Relaxed structures from a DFT study of one triplet O2 molecule in hydrogenated amorphous silicon carbonitride (SiCN:H) with 39% H (modelled as Si36N22C28H54)

They can include metastable forms, forms that only their symmetry keeps from distorting, and reference structures, such as a clean host or a free molecule. Many lattices were held, and may come from another functional. Learned potentials proposed many of the starting structures, and made any amorphous part.

A cell of the film with one added O2 (28 C, 54 H, 22 N, 2 O and 36 Si atoms, net moment 2 μB), relaxed in r2SCAN+rVV10:
142
Lattice="11.2074 -0.1609 0 -0.1613 11.5685 -0.4409 -0.002 -0.445 11.0987" pbc="T T T"
C 0.988 8.002 -0.183
C 5.536 8.331 -0.245
Si 3.722 2.128 -0.008
N 3.326 3.812 0.236
N 8.118 6.801 0.196
H 0.118 8.584 0.153
N 6.534 10.94 0.25
C 5.615 2.369 0.36
O 0.084 4.823 0.411
Si 4.638 6.843 0.419
Si 7.434 5.248 0.558
H 6.269 0.283 0.748
N 5.687 5.447 0.715
H 1.512 7.588 0.672
H 10.063 10.606 0.704
N 9.055 10.544 0.82
Si 2.86 11.018 0.855
H 8.549 7.282 0.982
Si 5.794 9.63 1.016
Si 4.862 3.976 1.089
N 3.187 1.183 1.339
H 5.887 1.792 1.253
H 0.636 11.241 1.428
H 2.999 8.072 1.746
N 4.291 10.221 1.675
H 0.354 2.194 1.919
C 3.661 7.229 1.939
N 7.058 9.083 2.048
C 1.422 10.721 1.983
H 1.137 9.665 2.078
C 8.074 4.644 2.208
H 9.169 4.596 2.244
H 3.049 6.352 2.177
H 7.697 3.632 2.413
Si 8.561 9.86 2.371
H 0.481 4.729 2.579
H 6.898 8.234 2.585
H 10.449 10.98 2.618
H 9.518 8.761 2.688
C 4.26 3.611 2.79
H 4.261 7.487 2.809
Si 3.482 1.914 2.948
H 3.533 4.395 3.036
H 7.728 5.291 3.024
H 5.753 1.236 3.328
Si 4.475 10.715 3.346
Si 0.461 2.514 3.369
N 0.49 4.232 3.462
H 5.039 3.645 3.553
C 4.802 0.953 3.8
H 1.281 7.2 3.776
H 5.793 7.435 3.863
N 8.487 10.832 3.919
H 9.417 2.129 4.016
C 1.999 1.733 4.11
Si 1.765 -0.185 4.177
H 3.872 6.094 4.159
N 10.304 1.682 4.253
N 5.826 10.071 4.305
N 2.988 10.508 4.261
Si 10.233 -0.052 4.362
H 7.19 1.901 4.688
C 1.347 6.812 4.804
N 0.242 11.124 4.844
H 5.175 4.695 4.937
Si 0.562 5.104 4.947
H 9.43 5.728 4.999
Si 5.751 8.448 4.956
Si 7.135 11.069 5.024
Si 3.168 6.778 5.242
H 8.203 8.192 5.311
H 0.786 7.517 5.433
Si 5.021 1.271 5.616
C 6.88 1.353 5.588
C 10.061 5.126 5.666
H 9.598 4.139 5.769
C 4.051 8.368 5.785
Si 2.24 2.528 5.859
C 7.337 7.943 5.941
Si 3.423 10.164 5.893
N 1.571 4.143 5.977
H 7.333 4.556 6.047
H 7.282 6.85 6.035
C 4.054 2.644 6.445
Si 4.907 4.375 6.356
H 9.549 1.902 6.573
N 4.701 -0.098 6.721
H 10.057 5.604 6.652
H 0.205 2.154 6.899
C 6.737 4.147 6.874
C 3.7 5.797 6.854
C 7.314 10.647 6.917
Si 0.762 -0.138 6.995
C 1.158 1.662 7.139
Si 7.255 2.34 7.124
C 2.085 10.415 7.164
H 1.645 9.426 7.319
Si 2.09 5.004 7.396
Si 4.21 7.498 7.411
H 10.16 9.711 7.443
C 9.004 1.867 7.524
Si 7.207 8.855 7.569
H 1.118 6.107 7.66
C 10.354 10.775 7.65
H 7.002 4.737 7.759
Si 5.876 -0.177 8.014
N 5.691 8.121 8.043
Si 8.857 0.116 8.228
Si 4.475 2.276 8.276
H 9.542 2.474 8.262
C 6.171 1.591 8.46
H 0.722 8.797 8.739
H 10.796 10.78 8.663
Si 1.613 2.245 8.83
N 2.071 3.94 8.779
N 3.283 8.117 8.792
Si 2.985 11.022 8.771
N 4.68 3.854 8.959
C 4.797 10.584 8.984
H 6.957 6.225 9.165
H 9.141 8.573 9.239
H 5.601 4.093 9.312
C 8.065 8.803 9.331
C 3.165 1.314 9.351
H 8.011 4.044 9.379
Si 4.825 8.775 9.379
H 3.286 6.61 9.664
Si 1.854 8.627 9.677
H 0.498 2.034 9.797
Si 3.325 4.315 9.913
C 8.384 0.441 10.064
Si 6.989 1.853 10.134
Si 7.223 7.307 10.148
H 5.177 -0.364 10.295
C 7.901 3.52 10.337
H 0.591 6.721 10.33
N 2.401 10.181 10.286
O 10.886 4.486 10.384
N 3.444 5.905 10.389
H 9.291 0.91 10.49
Si 8.021 10.371 10.53
H 8.935 3.252 10.601

A cell of the film with one added O2 (28 C, 54 H, 22 N, 2 O and 36 Si atoms, net moment 2 μB), relaxed in r2SCAN+rVV10:
142
Lattice="11.2074 -0.1609 0 -0.1613 11.5685 -0.4409 -0.002 -0.445 11.0987" pbc="T T T"
C 1.02 7.962 -0.153
C 5.531 8.335 -0.238
Si 3.708 2.127 -0.008
H 0.076 8.471 0.094
N 3.311 3.813 0.234
N 8.1 6.805 0.226
N 6.527 10.947 0.259
C 5.603 2.37 0.362
Si 4.639 6.843 0.422
Si 7.427 5.245 0.572
H 6.255 0.287 0.75
N 5.68 5.442 0.718
H 10.057 10.604 0.71
H 1.546 7.707 0.761
N 9.049 10.551 0.83
Si 2.849 11.01 0.858
H 8.525 7.285 1.015
Si 5.788 9.634 1.022
Si 4.847 3.975 1.088
N 3.179 1.175 1.34
H 5.871 1.795 1.258
H 0.627 11.232 1.436
N 4.283 10.219 1.682
H 3.036 8.082 1.797
H 0.35 2.149 1.914
C 3.684 7.222 1.955
C 1.414 10.712 1.99
N 7.052 9.091 2.056
H 1.127 9.656 2.082
C 8.063 4.63 2.218
H 3.065 6.35 2.192
H 9.158 4.587 2.259
H 7.689 3.614 2.413
Si 8.555 9.868 2.379
H 0.533 4.694 2.519
H 6.892 8.242 2.594
H 10.445 10.994 2.623
H 9.512 8.77 2.697
C 4.246 3.606 2.789
H 4.311 7.452 2.814
Si 3.479 1.905 2.949
H 3.513 4.384 3.036
H 7.71 5.269 3.038
H 5.753 1.23 3.335
Si 0.467 2.496 3.357
N 0.528 4.215 3.413
Si 4.471 10.712 3.353
H 5.025 3.645 3.551
H 1.344 7.192 3.724
C 4.8 0.95 3.805
H 5.811 7.438 3.877
N 8.484 10.841 3.928
H 9.423 2.144 4.025
C 1.998 1.72 4.111
Si 1.76 -0.194 4.182
H 3.926 6.095 4.166
N 10.307 1.692 4.259
N 5.825 10.074 4.313
N 2.984 10.502 4.268
Si 10.229 -0.043 4.37
H 7.184 1.903 4.698
H 9.44 5.623 4.766
C 1.385 6.806 4.753
N 0.236 11.124 4.85
H 5.184 4.67 4.936
Si 0.587 5.105 4.892
Si 5.759 8.452 4.968
Si 7.131 11.073 5.034
Si 3.194 6.776 5.231
H 8.213 8.201 5.326
H 0.812 7.515 5.367
C 10.065 5.167 5.544
Si 5.015 1.269 5.622
C 6.873 1.355 5.597
H 9.624 4.2 5.809
C 4.058 8.369 5.79
Si 2.234 2.526 5.856
Si 3.419 10.161 5.9
N 1.568 4.145 5.955
H 7.294 6.854 6.043
C 7.346 7.948 5.954
H 7.336 4.554 6.056
C 4.047 2.641 6.449
Si 4.909 4.367 6.357
H 10.018 5.816 6.424
H 9.541 1.905 6.579
N 4.695 -0.099 6.728
C 3.71 5.794 6.845
H 0.195 2.157 6.892
C 6.736 4.146 6.882
C 7.308 10.649 6.928
Si 0.755 -0.135 7
C 1.148 1.669 7.14
Si 7.248 2.34 7.134
C 2.076 10.412 7.168
H 1.631 9.424 7.324
Si 2.091 5.012 7.374
Si 4.212 7.493 7.413
C 8.997 1.867 7.531
H 10.158 9.713 7.454
H 1.14 6.135 7.605
Si 7.207 8.857 7.581
C 10.35 10.777 7.659
H 6.995 4.74 7.766
Si 5.868 -0.176 8.023
N 5.691 8.12 8.051
Si 8.851 0.118 8.237
Si 4.464 2.272 8.28
H 9.535 2.474 8.268
C 6.163 1.592 8.47
H 0.713 8.752 8.745
H 10.793 10.786 8.671
Si 1.595 2.264 8.829
N 2.056 3.961 8.771
O 9.87 6.025 8.799
N 3.282 8.11 8.793
Si 2.968 11.018 8.778
N 4.668 3.853 8.959
C 4.782 10.584 8.991
O 10.354 4.928 9.053
H 6.957 6.229 9.183
H 5.586 4.088 9.321
H 9.137 8.584 9.254
C 8.061 8.809 9.346
C 3.144 1.315 9.354
H 7.935 4.053 9.38
Si 4.819 8.774 9.383
H 3.297 6.61 9.664
Si 1.848 8.601 9.683
H 0.474 2.079 9.798
Si 3.312 4.32 9.911
C 8.38 0.445 10.073
Si 6.985 1.855 10.146
Si 7.22 7.312 10.165
H 5.164 -0.365 10.304
C 7.896 3.528 10.343
N 2.383 10.165 10.29
N 3.45 5.907 10.391
H 0.759 6.577 10.448
H 9.286 0.914 10.5
Si 8.015 10.377 10.541
H 8.955 3.302 10.555

A cell of the film with one added O2 (28 C, 54 H, 22 N, 2 O and 36 Si atoms, net moment 2 μB), relaxed in r2SCAN+rVV10:
142
Lattice="11.2074 -0.1609 0 -0.1613 11.5685 -0.4409 -0.002 -0.445 11.0987" pbc="T T T"
C 5.536 8.325 -0.259
C 0.992 7.942 -0.198
Si 3.712 2.12 -0.016
H 0.08 8.485 0.092
N 3.319 3.806 0.23
N 8.121 6.808 0.154
N 6.555 10.925 0.246
C 5.606 2.357 0.349
Si 4.641 6.836 0.407
Si 7.443 5.271 0.583
H 6.28 0.264 0.72
N 5.688 5.439 0.702
H 1.517 7.609 0.691
H 10.078 10.486 0.676
N 9.069 10.48 0.798
Si 2.856 11.002 0.846
H 8.548 7.309 0.929
Si 5.8 9.619 1.007
Si 4.86 3.968 1.078
H 5.86 1.774 1.242
N 3.177 1.169 1.331
H 0.628 11.188 1.421
O 8.829 2.07 1.65
H 3.012 8.071 1.748
N 4.297 10.216 1.664
C 3.67 7.223 1.931
H 0.303 2.136 1.965
N 7.056 9.065 2.048
C 1.425 10.688 1.978
H 1.16 9.628 2.08
H 3.056 6.347 2.168
C 8.054 4.896 2.311
O 7.971 1.634 2.413
H 9.119 4.649 2.369
Si 8.558 9.842 2.362
H 0.477 4.7 2.555
H 6.882 8.226 2.598
H 10.457 11.128 2.587
H 9.537 8.768 2.697
C 4.25 3.601 2.778
H 7.492 4.085 2.787
H 4.277 7.472 2.799
Si 3.475 1.902 2.94
H 7.878 5.793 2.921
H 3.519 4.384 3.018
H 5.746 1.236 3.324
Si 4.476 10.71 3.336
Si 0.449 2.499 3.4
N 0.483 4.22 3.449
H 5.021 3.638 3.549
Si 1.6 11.364 3.727
C 4.798 0.948 3.795
H 1.298 7.187 3.752
H 5.79 7.432 3.853
N 8.496 10.83 3.906
C 1.998 1.716 4.108
H 9.447 2.206 4.231
H 3.886 6.084 4.151
N 5.828 10.067 4.295
N 2.99 10.497 4.254
Si 10.234 -0.026 4.375
N 10.327 1.712 4.367
H 7.181 1.905 4.691
C 1.356 6.803 4.782
N 0.241 11.101 4.835
H 5.177 4.675 4.933
Si 0.565 5.1 4.932
Si 5.75 8.444 4.946
H 9.427 5.708 4.977
Si 7.136 11.066 5.011
Si 3.174 6.767 5.229
H 8.203 8.187 5.297
H 0.795 7.513 5.405
Si 5.018 1.262 5.612
C 6.877 1.348 5.586
C 10.069 5.137 5.659
H 9.61 4.154 5.812
C 4.052 8.359 5.774
Si 2.238 2.515 5.856
C 7.336 7.937 5.926
Si 3.423 10.155 5.886
N 1.57 4.133 5.963
H 7.281 6.843 6.019
H 7.332 4.552 6.051
C 4.051 2.632 6.444
Si 4.905 4.363 6.354
H 9.557 1.911 6.59
H 10.075 5.655 6.626
N 4.699 -0.106 6.718
C 3.699 5.788 6.843
H 0.201 2.14 6.885
C 6.735 4.139 6.875
C 7.31 10.641 6.902
Si 0.76 -0.151 6.985
C 1.153 1.651 7.135
Si 7.251 2.333 7.125
C 2.083 10.402 7.156
H 1.643 9.413 7.31
Si 2.085 4.997 7.384
Si 4.209 7.488 7.4
H 10.156 9.698 7.425
C 8.999 1.861 7.531
H 1.118 6.106 7.634
Si 7.205 8.851 7.55
C 10.35 10.761 7.636
H 6.998 4.724 7.763
Si 5.874 -0.182 8.011
N 5.688 8.121 8.031
Si 8.853 0.103 8.213
Si 4.47 2.264 8.275
H 9.525 2.461 8.284
C 6.171 1.587 8.465
H 10.789 10.764 8.65
H 0.716 8.768 8.728
Si 1.598 2.243 8.826
N 2.05 3.942 8.776
N 3.282 8.105 8.78
Si 2.975 11.009 8.767
N 4.667 3.845 8.95
C 4.791 10.579 8.982
H 6.935 6.214 9.135
H 9.14 8.547 9.211
C 3.151 1.304 9.346
H 5.584 4.085 9.312
C 8.067 8.789 9.302
H 7.973 4.066 9.431
Si 4.819 8.769 9.369
H 3.296 6.6 9.65
Si 1.846 8.595 9.667
H 0.481 2.045 9.796
Si 3.311 4.309 9.907
C 8.389 0.417 10.049
Si 7.001 1.845 10.143
Si 7.213 7.298 10.111
H 5.168 -0.368 10.294
N 2.39 10.154 10.279
C 7.925 3.516 10.383
N 3.45 5.898 10.378
H 0.665 6.603 10.353
H 9.306 0.883 10.452
Si 8.036 10.343 10.512
H 8.982 3.288 10.596

A cell of the film with one added O2 (28 C, 54 H, 22 N, 2 O and 36 Si atoms, net moment 2 μB), relaxed in r2SCAN+rVV10:
142
Lattice="11.2074 -0.1609 0 -0.1613 11.5685 -0.4409 -0.002 -0.445 11.0987" pbc="T T T"
C 1.011 7.99 -0.21
C 5.528 8.34 -0.243
Si 3.712 2.134 -0.004
H 0.1 8.53 0.086
N 3.305 3.818 0.244
N 8.088 6.809 0.225
N 6.528 10.949 0.247
C 5.607 2.384 0.362
Si 4.628 6.854 0.421
Si 7.414 5.248 0.579
N 5.667 5.454 0.719
H 1.542 7.659 0.675
H 10.059 10.628 0.714
H 6.272 0.295 0.761
N 9.051 10.563 0.829
Si 2.855 11.016 0.855
H 8.475 7.308 1.022
Si 5.792 9.639 1.016
Si 4.843 3.985 1.095
O 10.716 5.729 1.146
N 3.183 1.181 1.343
H 5.876 1.807 1.257
H 0.63 11.219 1.435
N 4.29 10.226 1.679
H 3.002 8.088 1.776
H 0.356 2.141 1.933
C 3.661 7.238 1.948
C 1.422 10.707 1.988
O 10.58 6.516 2.075
N 7.057 9.098 2.051
H 1.144 9.649 2.081
C 7.978 4.595 2.242
H 3.047 6.362 2.186
H 9.034 4.312 2.281
Si 8.556 9.881 2.378
H 7.391 3.698 2.486
H 0.752 4.646 2.559
H 6.889 8.26 2.604
H 10.452 11.016 2.622
H 9.517 8.794 2.703
C 4.239 3.613 2.795
H 4.273 7.481 2.814
Si 3.479 1.907 2.954
H 3.505 4.391 3.038
H 7.783 5.325 3.039
H 5.758 1.24 3.334
Si 0.468 2.488 3.377
N 0.512 4.205 3.439
Si 4.478 10.718 3.35
H 5.012 3.657 3.563
Si 1.605 11.371 3.742
C 4.806 0.957 3.805
H 1.314 7.2 3.76
H 5.807 7.445 3.867
N 8.486 10.851 3.927
H 9.425 2.145 4.038
C 2.004 1.715 4.121
H 3.904 6.098 4.165
N 10.309 1.696 4.28
N 5.831 10.079 4.312
N 2.993 10.503 4.265
Si 10.234 -0.039 4.376
H 7.191 1.911 4.698
C 1.369 6.801 4.783
H 5.182 4.686 4.941
Si 0.581 5.094 4.917
H 9.458 5.735 4.933
N 0.241 11.122 4.851
Si 5.76 8.456 4.962
Si 7.135 11.081 5.034
Si 3.184 6.777 5.241
H 8.213 8.206 5.319
H 0.797 7.498 5.411
Si 5.021 1.277 5.622
C 6.879 1.364 5.597
C 10.069 5.12 5.605
H 9.593 4.137 5.691
C 4.06 8.37 5.787
Si 2.24 2.526 5.866
C 7.346 7.954 5.948
Si 3.429 10.167 5.898
N 1.575 4.143 5.975
H 7.294 6.86 6.04
H 7.333 4.57 6.063
Si 4.906 4.376 6.361
C 4.053 2.646 6.453
H 9.547 1.916 6.582
H 10.055 5.589 6.596
N 4.704 -0.093 6.726
H 0.2 2.159 6.898
C 6.734 4.156 6.886
C 3.704 5.799 6.855
C 7.316 10.657 6.927
Si 0.761 -0.133 7.001
C 1.152 1.669 7.146
Si 7.252 2.35 7.134
C 2.088 10.422 7.164
H 1.646 9.433 7.316
Si 2.086 5.012 7.393
Si 4.217 7.5 7.412
C 9.002 1.878 7.532
H 10.158 9.719 7.456
H 1.118 6.121 7.638
Si 7.212 8.864 7.577
C 10.355 10.783 7.66
H 6.992 4.744 7.774
Si 5.876 -0.167 8.022
N 5.696 8.128 8.048
Si 8.858 0.128 8.236
Si 4.47 2.282 8.285
H 9.538 2.486 8.271
C 6.169 1.602 8.471
H 0.721 8.8 8.72
H 10.798 10.792 8.672
Si 1.598 2.261 8.837
N 2.047 3.96 8.787
N 3.287 8.123 8.784
Si 2.981 11.032 8.774
N 4.663 3.86 8.969
C 4.792 10.593 8.988
H 6.964 6.231 9.169
H 5.582 4.105 9.325
H 9.14 8.576 9.255
C 8.065 8.809 9.343
C 3.153 1.323 9.355
H 7.976 4.073 9.391
Si 4.822 8.784 9.379
H 3.279 6.617 9.665
Si 1.853 8.631 9.657
H 0.482 2.062 9.808
Si 3.305 4.324 9.921
C 8.386 0.452 10.072
Si 6.994 1.868 10.145
Si 7.214 7.312 10.157
H 5.174 -0.358 10.302
C 7.91 3.541 10.349
H 0.684 6.649 10.346
N 2.394 10.182 10.284
N 3.437 5.915 10.392
H 9.293 0.919 10.499
Si 8.02 10.382 10.536
H 8.963 3.314 10.589

A cell of the film with one added O2 (28 C, 54 H, 22 N, 2 O and 36 Si atoms, net moment 2 μB), relaxed in r2SCAN+rVV10:
142
Lattice="11.2074 -0.1609 0 -0.1613 11.5685 -0.4409 -0.002 -0.445 11.0987" pbc="T T T"
C 5.53 8.366 -0.304
C 1.019 7.995 -0.218
Si 3.707 2.159 -0.074
H 0.074 8.504 0.028
N 3.309 3.845 0.168
N 8.099 6.836 0.16
N 6.525 10.977 0.192
C 5.601 2.401 0.296
Si 4.638 6.873 0.356
Si 7.426 5.276 0.506
H 10.055 10.635 0.644
H 6.254 0.318 0.684
N 5.679 5.473 0.651
H 1.545 7.745 0.698
N 9.048 10.582 0.764
Si 2.847 11.042 0.792
H 8.522 7.318 0.949
Si 4.846 4.006 1.023
Si 5.787 9.665 0.956
H 5.869 1.825 1.192
N 3.178 1.207 1.274
H 0.626 11.268 1.371
N 4.281 10.25 1.615
H 3.037 8.114 1.736
H 0.353 2.182 1.845
C 3.684 7.252 1.89
C 1.412 10.745 1.924
N 7.051 9.122 1.99
H 1.122 9.69 2.015
H 3.064 6.381 2.126
H 9.156 4.618 2.193
C 8.062 4.662 2.153
H 7.688 3.646 2.347
Si 8.553 9.899 2.314
H 0.538 4.725 2.451
H 6.889 8.274 2.53
H 9.509 8.799 2.632
H 10.442 11.018 2.558
C 4.245 3.638 2.723
H 4.313 7.477 2.748
Si 3.478 1.936 2.883
H 3.513 4.416 2.97
H 7.708 5.3 2.973
H 5.752 1.261 3.269
Si 0.468 2.527 3.288
N 0.531 4.246 3.345
Si 4.47 10.743 3.286
H 5.025 3.676 3.485
C 4.799 0.981 3.738
H 1.339 7.227 3.661
H 5.809 7.469 3.812
H 9.422 2.172 3.949
N 8.482 10.873 3.862
C 1.998 1.752 4.045
Si 1.759 -0.162 4.117
H 3.922 6.125 4.1
N 10.307 1.722 4.186
N 5.824 10.105 4.247
N 2.983 10.533 4.202
Si 10.228 -0.012 4.302
H 7.184 1.935 4.633
H 9.444 5.671 4.698
C 1.382 6.838 4.689
Si 0.586 5.137 4.824
N 0.235 11.157 4.784
H 5.183 4.703 4.871
Si 5.758 8.483 4.902
Si 7.129 11.105 4.968
Si 3.192 6.807 5.166
H 0.809 7.544 5.306
H 8.211 8.233 5.261
C 6.871 1.387 5.532
C 10.062 5.196 5.47
Si 5.013 1.301 5.556
H 9.615 4.224 5.71
C 4.056 8.4 5.725
Si 2.232 2.558 5.79
Si 3.417 10.192 5.834
N 1.565 4.177 5.89
C 7.344 7.98 5.889
H 7.335 4.587 5.992
H 7.293 6.886 5.977
Si 4.907 4.399 6.292
C 4.045 2.673 6.383
H 10.013 5.824 6.364
H 9.539 1.935 6.513
N 4.693 -0.067 6.662
H 0.193 2.188 6.826
C 6.735 4.179 6.817
C 3.707 5.825 6.78
Si 0.754 -0.104 6.934
C 7.307 10.681 6.862
C 1.147 1.7 7.074
Si 7.247 2.372 7.068
C 2.074 10.443 7.102
Si 2.088 5.043 7.309
Si 4.21 7.525 7.348
H 1.629 9.456 7.258
H 10.156 9.745 7.388
C 8.996 1.899 7.465
H 1.138 6.166 7.543
Si 7.205 8.89 7.515
C 10.348 10.809 7.593
H 6.993 4.773 7.702
Si 5.866 -0.144 7.957
N 5.689 8.152 7.985
Si 8.85 0.15 8.171
Si 4.462 2.304 8.215
H 9.535 2.506 8.201
C 6.161 1.624 8.404
H 10.792 10.817 8.605
N 2.055 3.991 8.705
O 9.852 6.03 8.72
N 3.28 8.142 8.727
H 0.711 8.783 8.678
Si 2.966 11.05 8.712
Si 1.594 2.295 8.763
N 4.666 3.884 8.893
C 4.78 10.616 8.925
O 10.373 4.964 9.026
H 6.956 6.26 9.116
H 9.136 8.614 9.187
C 3.143 1.346 9.287
H 5.585 4.119 9.255
H 7.931 4.084 9.315
Si 4.817 8.806 9.318
C 8.06 8.84 9.28
H 3.295 6.642 9.598
Si 1.846 8.633 9.617
H 0.473 2.11 9.732
Si 3.311 4.351 9.845
C 8.378 0.476 10.008
Si 6.984 1.886 10.08
Si 7.219 7.343 10.099
H 5.162 -0.333 10.238
N 2.381 10.197 10.224
C 7.895 3.559 10.277
N 3.448 5.938 10.325
H 9.284 0.946 10.434
H 0.759 6.608 10.388
H 8.953 3.333 10.487
Si 8.013 10.408 10.474

A cell of the film with one added O2 (28 C, 54 H, 22 N, 2 O and 36 Si atoms, net moment 2 μB), relaxed in r2SCAN+rVV10:
142
Lattice="11.2074 -0.1609 0 -0.1613 11.5685 -0.4409 -0.002 -0.445 11.0987" pbc="T T T"
C 0.98 8.019 -0.161
C 5.521 8.373 -0.193
Si 3.708 2.168 0.043
O 0.091 4.733 0.071
H 0.074 8.562 0.145
N 3.306 3.852 0.29
N 8.096 6.841 0.266
N 6.523 10.982 0.305
C 5.602 2.414 0.411
Si 4.621 6.885 0.468
Si 7.415 5.286 0.628
H 1.498 7.64 0.713
H 6.254 0.324 0.795
N 5.666 5.488 0.761
H 10.051 10.636 0.759
O 10.824 5.383 0.862
N 9.043 10.58 0.875
Si 2.846 11.057 0.906
H 8.538 7.323 1.045
Si 4.842 4.018 1.141
Si 5.78 9.672 1.068
H 5.872 1.837 1.305
N 3.176 1.221 1.391
H 0.623 11.286 1.482
N 4.277 10.261 1.727
H 2.983 8.115 1.801
H 0.34 2.239 1.972
C 3.644 7.27 1.99
C 1.408 10.761 2.034
N 7.042 9.124 2.101
H 1.117 9.706 2.123
H 3.03 6.393 2.226
C 7.984 4.672 2.304
H 9.07 4.575 2.401
Si 8.547 9.896 2.425
H 7.55 3.678 2.493
H 6.882 8.27 2.632
H 0.407 4.766 2.652
H 9.498 8.79 2.739
H 10.436 10.997 2.674
C 4.24 3.652 2.841
H 4.245 7.523 2.86
Si 3.47 1.952 3
H 3.506 4.431 3.083
H 7.62 5.335 3.099
H 5.743 1.278 3.38
Si 0.45 2.547 3.426
Si 4.465 10.755 3.398
N 0.483 4.263 3.527
H 5.015 3.693 3.608
H 1.271 7.233 3.827
C 4.793 0.995 3.852
H 5.782 7.475 3.915
N 8.475 10.864 3.976
H 9.405 2.151 4.061
Si 1.755 -0.149 4.229
C 1.989 1.768 4.163
H 3.862 6.133 4.212
N 10.291 1.708 4.301
N 2.979 10.547 4.314
Si 10.222 -0.024 4.416
N 5.814 10.111 4.359
H 7.182 1.94 4.743
C 1.336 6.849 4.857
N 0.233 11.158 4.897
H 5.167 4.733 4.99
Si 0.55 5.142 5.007
H 9.418 5.76 5.043
Si 5.741 8.487 5.008
Si 7.123 11.107 5.08
Si 3.157 6.816 5.294
H 8.193 8.233 5.364
H 0.776 7.558 5.483
C 6.87 1.393 5.642
Si 5.011 1.311 5.669
C 10.048 5.17 5.721
H 9.587 4.183 5.837
C 4.041 8.407 5.836
Si 2.23 2.566 5.912
Si 3.415 10.204 5.945
N 1.561 4.18 6.032
C 7.327 7.984 5.994
H 7.322 4.599 6.105
H 7.272 6.89 6.087
Si 4.896 4.414 6.409
C 4.044 2.683 6.498
H 9.538 1.941 6.627
H 10.039 5.664 6.7
N 4.692 -0.057 6.775
H 0.193 2.191 6.947
C 6.725 4.188 6.93
C 3.689 5.836 6.906
Si 0.752 -0.1 7.047
C 7.304 10.687 6.973
C 1.147 1.7 7.189
Si 7.244 2.381 7.178
C 2.076 10.456 7.214
Si 2.077 5.045 7.45
H 1.637 9.466 7.367
Si 4.2 7.537 7.462
H 10.149 9.751 7.496
C 8.994 1.907 7.577
Si 7.197 8.894 7.623
H 1.108 6.151 7.703
C 10.344 10.814 7.703
H 6.988 4.776 7.816
Si 5.866 -0.135 8.069
N 5.681 8.16 8.096
Si 8.847 0.157 8.283
Si 4.464 2.315 8.331
H 9.532 2.515 8.315
C 6.162 1.634 8.517
H 10.787 10.819 8.715
N 2.044 3.984 8.836
N 3.273 8.158 8.839
H 0.71 8.84 8.779
Si 2.973 11.063 8.823
Si 1.595 2.285 8.88
N 4.658 3.894 9.013
C 4.784 10.625 9.037
H 6.948 6.264 9.225
H 9.13 8.612 9.297
C 3.15 1.355 9.402
H 5.577 4.138 9.369
H 7.98 4.103 9.446
Si 4.812 8.816 9.43
C 8.054 8.841 9.388
H 3.269 6.65 9.713
Si 1.841 8.668 9.718
H 0.476 2.066 9.84
Si 3.301 4.355 9.968
C 8.377 0.482 10.12
Si 6.985 1.899 10.192
Si 7.21 7.347 10.208
H 5.165 -0.323 10.349
N 2.386 10.219 10.336
C 7.903 3.568 10.402
N 3.429 5.947 10.438
H 0.643 6.712 10.35
H 9.284 0.949 10.546
H 8.95 3.322 10.642
Si 8.01 10.412 10.586
